Relaxed structures from a DFT study of these cases:
- a Si dangling bond (backed by three Si, a centre of the Pb family) with added H near the interface of SiO2 on Si(110)
- a Si dangling bond (backed by three Si, a centre of the Pb family) near the interface of SiO2 on Si(110)

They can include metastable forms and reference structures, such as a clean host or a free molecule. Learned potentials proposed many of the starting structures, and made any amorphous part.

A periodic cell (H6O73Si152), relaxed in r2SCAN:
231
Lattice="10.8886 0 0 0 11.5491 0 -0.1241 0.8352 31.0585" pbc="T T T"
Si 1.518 4.105 0.53
Si 1.539 0.323 0.591
Si 8 2.067 0.593
Si 8.013 6.161 0.599
Si 2.925 2.224 0.745
Si 2.86 6.053 0.672
Si 1.451 7.918 0.656
Si 2.755 9.875 0.681
Si 6.624 0.195 0.832
Si 6.683 8.054 0.841
Si 8.083 9.929 0.804
Si 7.088 4.115 1.253
Si 9.553 2.151 2.425
Si 0.029 4.114 2.422
H 8.056 4.111 2.408
Si 9.553 6.077 2.44
Si 0.076 0.278 2.498
Si 0.038 7.974 2.557
Si 9.569 9.911 2.614
Si 4.05 6.057 2.692
Si 4.004 9.886 2.685
Si 5.358 0.251 2.768
Si 4.038 2.194 2.78
Si 5.34 4.122 2.78
Si 5.391 7.994 2.768
Si 8.185 2.196 4.43
Si 8.187 6.044 4.44
Si 1.321 0.271 4.522
Si 1.287 4.129 4.466
Si 1.319 7.976 4.543
Si 8.194 9.901 4.546
Si 6.828 0.27 4.58
Si 2.64 2.209 4.621
Si 6.808 4.123 4.592
Si 2.657 6.045 4.566
Si 6.836 7.974 4.594
Si 2.667 9.898 4.59
Si 9.495 2.197 6.406
Si 10.849 4.126 6.418
Si 9.494 6.049 6.416
Si 5.434 0.278 6.482
Si 10.856 0.275 6.451
Si 4.065 2.206 6.495
Si 5.443 4.123 6.507
Si 4.066 6.041 6.464
Si 5.435 7.968 6.491
Si 10.857 7.968 6.47
Si 4.074 9.897 6.48
Si 9.509 9.896 6.487
Si 1.338 4.124 8.349
Si 1.344 0.274 8.376
Si 6.78 0.276 8.406
Si 2.702 2.2 8.405
Si 8.143 2.2 8.352
Si 6.785 4.123 8.424
Si 2.707 6.046 8.386
Si 8.139 6.05 8.358
Si 1.346 7.969 8.389
Si 6.777 7.971 8.421
Si 2.708 9.896 8.403
Si 8.136 9.897 8.399
Si 4.056 2.198 10.33
Si 9.508 2.196 10.275
Si -0.024 4.126 10.277
Si 5.419 4.123 10.338
Si 4.06 6.048 10.316
Si 9.506 6.053 10.278
Si -0.014 7.972 10.318
Si 5.42 7.974 10.349
Si 4.057 9.896 10.34
Si 9.511 9.893 10.311
Si -0.02 11.819 10.303
Si 5.417 11.822 10.325
Si 2.68 2.196 12.238
Si 8.143 2.193 12.199
Si 1.331 4.13 12.208
Si 6.788 4.124 12.248
Si 2.699 6.052 12.233
Si 8.147 6.053 12.206
Si 8.158 9.894 12.237
Si 1.331 11.813 12.239
Si 6.788 11.81 12.235
Si 1.336 7.975 12.261
Si 6.785 7.982 12.276
Si 2.7 9.898 12.273
Si 4.069 2.18 14.133
Si 9.52 2.19 14.102
Si -0.027 4.122 14.13
Si 4.082 6.066 14.14
Si 9.5 6.058 14.126
Si 5.411 4.111 14.162
Si -0.021 7.974 14.197
Si 5.417 7.992 14.212
Si 4.038 9.902 14.226
Si 9.498 9.889 14.175
Si -0.023 11.813 14.169
Si 5.419 11.82 14.151
Si 8.209 2.197 16.034
Si 1.455 4.103 15.964
Si 8.074 6.049 15.994
Si 2.713 6.062 16.036
Si 2.768 2.162 16.075
Si 6.783 4.092 16.069
Si 8.078 9.903 16.06
Si 1.32 11.845 16.113
Si 6.782 11.852 16.064
Si 1.299 7.965 16.164
Si 6.705 7.985 16.195
Si 2.669 9.897 16.18
Si 9.499 5.936 17.817
Si 9.63 2.326 17.937
Si 0.171 4.188 17.866
Si 4.116 2.179 18.021
Si 5.451 4.108 18.024
Si 4.024 5.982 17.976
Si 10.68 7.959 18.016
Si 9.414 9.957 17.965
Si 5.455 11.796 18.007
Si -0.052 11.817 18.051
Si 5.28 7.936 18.159
Si 3.99 9.973 18.165
O 8.581 2.76 19.141
O 8.583 5.515 19.133
H 3.21 2.185 19.21
O 0.996 4.331 19.304
O 3.087 5.944 19.329
O 6.429 11.71 19.335
O 6.362 4.133 19.409
O 8.526 10.079 19.358
O 0.857 11.605 19.411
O 6.086 7.666 19.592
O 3.128 10.281 19.552
Si 7.949 4.14 19.718
Si 1.897 5.326 20.221
Si 0.277 7.919 20.303
Si 7.427 10.842 20.259
Si 1.766 10.656 20.364
O 1.024 6.557 20.8
O 1.058 9.263 20.768
H 9.838 7.943 20.947
Si 6.097 8.183 21.118
O 6.647 9.704 21.106
O 8.292 4.126 21.273
O 8.093 11.88 21.304
O 2.496 4.506 21.465
O 1.963 11.458 21.742
O 4.613 8.216 21.785
O 6.972 7.202 22.088
O 3.112 2.096 22.376
O 4.956 3.987 22.365
Si 3.362 3.686 22.527
Si 8.738 4.603 22.729
Si 7.706 0.834 22.793
O 6.614 2.017 22.784
O 9.189 6.167 22.798
Si 2.094 0.976 22.946
O 9.982 3.726 23.241
Si 8.095 7.274 23.27
O 0.719 1.691 23.418
Si 6.092 3.417 23.386
Si 4.431 8.336 23.391
O 8.405 8.868 23.444
O 9.039 1.282 23.56
O 7.38 4.376 23.606
O 7.019 11.172 23.579
O 3.184 9.271 23.767
Si 10.223 2.293 23.961
O 4.113 6.859 23.999
O 5.804 8.931 24.028
O 2.939 4.047 24.06
Si 7.216 9.713 24.198
O 2.688 11.773 24.257
H 0.346 9.225 24.648
O 0.773 10.084 24.623
O 5.351 3.272 24.831
O 7.818 6.848 24.829
Si 2.374 10.263 24.761
Si 3.903 3.795 25.349
Si 3.605 6.693 25.534
O 10.14 2.533 25.57
O 2.001 6.954 25.634
O 7.574 9.915 25.762
O 10.282 7.182 25.906
O 9.1 4.889 26.1
O 4.004 5.231 26.101
Si 8.811 6.479 26.058
O 3.275 2.68 26.318
O 2.854 10.014 26.294
H 6.656 12.251 26.276
O 4.368 7.842 26.364
Si 9.47 3.444 26.727
Si 0.799 7.039 26.71
Si 6.755 10.885 26.788
O 5.295 10.268 27
Si 4.057 9.263 27.074
O 8.114 2.826 27.374
O 8.118 7.011 27.412
O 1.367 1.315 27.573
Si 2.642 2.288 27.739
O 0.851 5.756 27.663
O 1.016 8.301 27.681
O 10.464 3.58 28.003
O 7.475 10.882 28.235
O 9.86 12.033 28.342
O 2.166 3.641 28.5
O 9.685 9.43 28.482
Si 0.779 4.466 28.608
O 3.828 8.861 28.631
O 3.713 1.499 28.664
Si 0.537 12.126 28.744
O 5.929 2.823 28.834
Si 7.448 3.345 28.757
O 7.365 4.945 28.776
Si 7.41 6.545 28.776
Si 0.358 9.185 28.845
O 5.901 7.128 28.863
O 1.113 10.618 28.906
Si 8.932 10.81 28.878
Si 4.754 7.979 29.633
Si 4.803 2.077 29.706
O 8.312 2.852 30.049
O 8.307 7.026 30.049
O 0.666 1.33 30.175
O 0.543 4.873 30.155
O 0.466 8.522 30.313
O 3.795 6.959 30.452
O 8.86 10.883 30.486
O 5.501 0.897 30.562
O 5.508 9.003 30.628
H 3.579 10.695 30.606
O 4.058 3.108 30.711
